Relaxed structures: SrGeO3/NaSbO3 on LaAlO3(001)

Each layer is strained to the substrate's lattice, and an alloy is one ordered cell. In a superlattice, the layers' middles were held while the interfaces relaxed.

Bulk SrGeO3, strained in its (001) plane, started from a⁻a⁻c⁻ tilts (SrGeO3), relaxed in r2SCAN:
{"group": "C2/c", "cell": {"a": 9.32, "b": 5.363, "c": 5.363, "beta": 125.12}, "sites": [["Ge", "4c", 0.25, 0.25, 0], ["O", "4e", 0, 0.2538, 0.75], ["O", "8f", 0.2481, 0.0038, 0.7443], ["Sr", "4e", 0, 0.2499, 0.25]]}

A superlattice of the two layers (13 Ge, 11 Na, 72 O, 11 Sb and 13 Sr atoms), relaxed in r2SCAN:
120
Lattice="5.363 0 0 0 5.363 0 0 0 45.9922" pbc="T T T"
Ge 2.649 2.663 0.111
Sb 0.008 5.345 0.088
O 3.785 1.151 0.187
O 4.19 3.772 0.186
Na 5.344 2.527 1.876
O 2.29 2.77 1.925
Na 2.701 5.18 1.874
O 0.413 0.103 1.979
O 3.726 1.035 3.539
O 4.318 3.726 3.537
Sb 2.684 2.67 3.851
Sb 5.352 5.354 3.897
O 1.058 1.601 4.208
O 1.617 4.281 4.202
Na 2.641 0.208 5.782
O 3.137 2.551 5.791
Na 0.032 2.883 5.786
O 4.893 5.228 5.807
O 1.06 1.614 7.377
O 1.622 4.295 7.377
Sb 0 0 7.717
Sb 2.682 2.682 7.717
O 3.741 1.068 8.057
O 4.303 3.749 8.057
O 0.457 0.125 9.646
Na 5.33 2.472 9.646
O 2.224 2.807 9.646
Na 2.715 5.154 9.646
O 3.741 1.068 11.236
O 4.303 3.749 11.236
Sb 0 0 11.576
Sb 2.682 2.682 11.576
O 1.06 1.614 11.916
O 1.622 4.295 11.916
Na 2.648 0.209 13.505
O 3.139 2.556 13.505
Na 0.033 2.891 13.505
O 4.906 5.238 13.505
O 1.057 1.618 15.086
O 1.625 4.301 15.119
Sb 5.357 0.005 15.425
Sb 2.685 2.679 15.425
O 3.733 1.06 15.757
O 4.305 3.748 15.772
O 0.413 0.166 17.354
Na 5.35 2.499 17.358
O 2.257 2.748 17.354
Na 2.701 5.166 17.36
O 4.309 3.741 18.973
O 3.707 1.025 19.081
Sb 2.674 2.679 19.287
Sb 0.014 5.357 19.285
O 1.669 4.341 19.444
O 1.041 1.64 19.633
O 2.975 2.715 21.237
O 5.17 5.235 21.24
Sr 2.679 0.047 21.421
Na 5.35 2.73 21.51
O 1.322 1.366 23.041
O 1.36 4.04 23.095
Ge 5.356 0.002 23.16
Ge 2.696 2.695 23.159
O 4.005 1.326 23.253
O 4.013 4.039 23.304
Sr 0.003 2.683 25.045
O 0.106 0.026 25.058
Sr 2.683 0.004 25.081
O 2.584 2.659 25.059
O 4.029 1.347 26.92
O 4.021 4.028 26.899
Ge 0.008 0.003 26.954
O 1.347 1.338 27.022
Ge 2.678 2.682 26.953
O 1.339 4.02 26.999
Sr 5.362 2.683 28.849
Sr 2.685 0 28.853
O 2.728 2.69 28.854
O 5.319 5.357 28.855
Ge 0 0 30.749
O 1.34 1.342 30.734
Ge 2.682 2.682 30.749
O 1.342 4.023 30.734
O 4.021 1.34 30.764
O 4.023 4.021 30.764
O 0.022 0 32.654
Sr 2.682 0 32.654
Sr 0 2.682 32.654
O 2.66 2.681 32.654
O 4.021 1.34 34.544
O 4.023 4.021 34.544
Ge 0 0 34.56
O 1.34 1.342 34.575
Ge 2.682 2.682 34.56
O 1.342 4.023 34.575
Sr 2.681 0 36.465
O 5.341 0 36.465
Sr 0 2.681 36.465
O 2.703 2.682 36.465
O 1.338 1.349 38.329
O 1.344 4.03 38.329
Ge 0.005 0.005 38.355
O 4.02 1.344 38.397
Ge 2.677 2.687 38.364
O 4.024 4.025 38.397
Sr 2.681 0.011 40.248
Sr 0.001 2.692 40.248
O 0.076 0.008 40.25
O 2.607 2.691 40.27
Ge 5.353 0.014 42.132
O 4.044 1.365 42.074
O 4.009 4.058 42.074
O 1.344 1.338 42.227
Ge 2.693 2.697 42.182
O 1.323 4.03 42.229
Sr 2.672 0.044 44.016
Sr 0 2.717 44.013
O 5.201 0 44.065
O 2.84 2.681 44.064
O 1.204 1.513 45.786
O 1.528 4.138 45.79
